Relaxed crystal structures

Ru5PdGa6 (Immm), relaxed in r2SCAN:
{"group": "Immm", "cell": {"a": 4.247, "b": 6.026, "c": 12.739}, "sites": [["Ru", "2a", 0, 0, 0], ["Ru", "4i", 0, 0, 0.3417], ["Ru", "4j", 0.5, 0, 0.1695], ["Pd", "2d", 0.5, 0, 0.5], ["Ga", "4h", 0, 0.2628, 0.5], ["Ga", "8l", 0, 0.2435, 0.1703]]}

Fe5PdGa6 (Immm), relaxed in r2SCAN:
{"group": "Immm", "cell": {"a": 3.775, "b": 7.521, "c": 11.197}, "sites": [["Fe", "2a", 0, 0, 0], ["Fe", "4i", 0, 0, 0.3174], ["Fe", "4j", 0.5, 0, 0.1597], ["Pd", "2d", 0.5, 0, 0.5], ["Ga", "4h", 0, 0.2454, 0.5], ["Ga", "8l", 0, 0.2533, 0.1665]]}

Fe5PdGa6 (Immm), no spin, relaxed in r2SCAN:
{"group": "Immm", "cell": {"a": 4.088, "b": 5.793, "c": 12.237}, "sites": [["Fe", "2a", 0, 0, 0], ["Fe", "4i", 0, 0, 0.3391], ["Fe", "4j", 0.5, 0, 0.1683], ["Pd", "2d", 0.5, 0, 0.5], ["Ga", "4h", 0, 0.2681, 0.5], ["Ga", "8l", 0, 0.2407, 0.1726]]}

FePd2Ga7 (I4/mmm), relaxed in r2SCAN:
{"group": "I4/mmm", "cell": {"a": 8.768, "c": 8.591}, "sites": [["Fe", "4e", 0, 0, 0.3634], ["Pd", "8i", 0.3424, 0, 0], ["Ga", "16m", 0.1578, 0.1578, 0.1697], ["Ga", "4d", 0, 0.5, 0.25], ["Ga", "8j", 0.25, 0.5, 0]]}

Mn2PdGa8 (P4/mmm), relaxed in r2SCAN:
{"group": "P4/mmm", "cell": {"a": 5.785, "c": 5.569}, "sites": [["Mn", "1a", 0, 0, 0], ["Mn", "1d", 0.5, 0.5, 0.5], ["Pd", "1b", 0, 0, 0.5], ["Ga", "8r", 0.2599, 0.2599, 0.2395]]}

Mn3PdGa8 (P4/mmm), relaxed in r2SCAN:
{"group": "P4/mmm", "cell": {"a": 6.128, "c": 5.37}, "sites": [["Mn", "1a", 0, 0, 0], ["Mn", "1d", 0.5, 0.5, 0.5], ["Mn", "1c", 0.5, 0.5, 0], ["Pd", "1b", 0, 0, 0.5], ["Ga", "8r", 0.2535, 0.2535, 0.248]]}

Cr6PdGa4 (I4/mmm), relaxed in r2SCAN:
{"group": "I4/mmm", "cell": {"a": 3.056, "c": 32.23}, "sites": [["Pd", "2a", 0, 0, 0], ["Ga", "4e", 0, 0, 0.4521], ["Cr", "4e", 0, 0, 0.0935], ["Cr", "4e", 0, 0, 0.3648], ["Ga", "4e", 0, 0, 0.1819], ["Cr", "4e", 0, 0, 0.2713]]}

Cr7PdGa4 (P4/mmm), relaxed in r2SCAN:
{"group": "P4/mmm", "cell": {"a": 3.04, "c": 17.695}, "sites": [["Pd", "1a", 0, 0, 0], ["Ga", "2h", 0.5, 0.5, 0.088], ["Cr", "2g", 0, 0, 0.1711], ["Cr", "2h", 0.5, 0.5, 0.247], ["Ga", "2g", 0, 0, 0.3324], ["Cr", "2h", 0.5, 0.5, 0.4178], ["Cr", "1b", 0, 0, 0.5]]}

Cr5PdGa6 (Immm), relaxed in r2SCAN:
{"group": "Immm", "cell": {"a": 4.149, "b": 6.834, "c": 12.477}, "sites": [["Cr", "2a", 0, 0, 0], ["Cr", "4i", 0, 0, 0.3269], ["Cr", "4j", 0.5, 0, 0.166], ["Pd", "2d", 0.5, 0, 0.5], ["Ga", "4h", 0, 0.2451, 0.5], ["Ga", "8l", 0, 0.2529, 0.1636]]}

Cr6PdGa4 (P4/mmm), relaxed in r2SCAN:
{"group": "P4/mmm", "cell": {"a": 3.236, "c": 30.629}, "sites": [["Ga", "1a", 0, 0, 0], ["Pd", "2h", 0.5, 0.5, 0.0475], ["Ga", "2g", 0, 0, 0.0921], ["Cr", "2h", 0.5, 0.5, 0.1394], ["Cr", "2g", 0, 0, 0.182], ["Ga", "2h", 0.5, 0.5, 0.2285], ["Cr", "2g", 0, 0, 0.2745], ["Cr", "2h", 0.5, 0.5, 0.3179], ["Ga", "2g", 0, 0, 0.3641], ["Cr", "2h", 0.5, 0.5, 0.4103], ["Cr", "2g", 0, 0, 0.4538], ["Ga", "1d", 0.5, 0.5, 0.5]]}

Cr6PdGa4 (P4/mmm), relaxed in r2SCAN:
{"group": "P4/mmm", "cell": {"a": 3.054, "c": 32.475}, "sites": [["Ga", "1a", 0, 0, 0], ["Pd", "2h", 0.5, 0.5, 0.0477], ["Ga", "2g", 0, 0, 0.0945], ["Cr", "2h", 0.5, 0.5, 0.1418], ["Cr", "2g", 0, 0, 0.1827], ["Ga", "2h", 0.5, 0.5, 0.2291], ["Cr", "2g", 0, 0, 0.2755], ["Cr", "2h", 0.5, 0.5, 0.3178], ["Ga", "2g", 0, 0, 0.3645], ["Cr", "2h", 0.5, 0.5, 0.4111], ["Cr", "2g", 0, 0, 0.4534], ["Ga", "1d", 0.5, 0.5, 0.5]]}

Cr6PdGa4 (P4/mmm), relaxed in PBEsol:
{"group": "P4/mmm", "cell": {"a": 2.96, "c": 31.534}, "sites": [["Ga", "1a", 0, 0, 0], ["Pd", "2h", 0.5, 0.5, 0.0532], ["Ga", "2g", 0, 0, 0.1034], ["Cr", "2h", 0.5, 0.5, 0.1516], ["Cr", "2g", 0, 0, 0.1881], ["Ga", "2h", 0.5, 0.5, 0.2355], ["Cr", "2g", 0, 0, 0.2832], ["Cr", "2h", 0.5, 0.5, 0.32], ["Ga", "2g", 0, 0, 0.3678], ["Cr", "2h", 0.5, 0.5, 0.4155], ["Cr", "2g", 0, 0, 0.4523], ["Ga", "1d", 0.5, 0.5, 0.5]]}

Cr6PdGa4 (I4/mmm), relaxed in r2SCAN:
{"group": "I4/mmm", "cell": {"a": 3.041, "c": 98.072}, "sites": [["Pd", "2a", 0, 0, 0], ["Ga", "4e", 0, 0, 0.4841], ["Pd", "4e", 0, 0, 0.0324], ["Ga", "4e", 0, 0, 0.4521], ["Cr", "4e", 0, 0, 0.0635], ["Cr", "4e", 0, 0, 0.4229], ["Ga", "4e", 0, 0, 0.0926], ["Cr", "4e", 0, 0, 0.3919], ["Cr", "4e", 0, 0, 0.122], ["Ga", "4e", 0, 0, 0.3624], ["Cr", "4e", 0, 0, 0.1531], ["Cr", "4e", 0, 0, 0.333], ["Ga", "4e", 0, 0, 0.1825], ["Cr", "4e", 0, 0, 0.302], ["Cr", "4e", 0, 0, 0.212], ["Ga", "4e", 0, 0, 0.2725], ["Cr", "4e", 0, 0, 0.243]]}

Cr6PdGa4 (Cmc21), relaxed in r2SCAN:
{"group": "Cmc2_1", "cell": {"a": 8.433, "b": 14.829, "c": 5.322}, "sites": [["Cr", "4a", 0, 0.004, 0], ["Cr", "4a", 0, 0.1595, 0.3367], ["Cr", "8b", 0.2358, 0.255, 0.522], ["Cr", "8b", 0.2404, 0.0844, 0.8122], ["Pd", "4a", 0, 0.4887, 0.0606], ["Ga", "4a", 0, 0.1925, 0.8232], ["Ga", "4a", 0, 0.325, 0.2308], ["Ga", "8b", 0.2184, 0.4092, 0.8028]]}
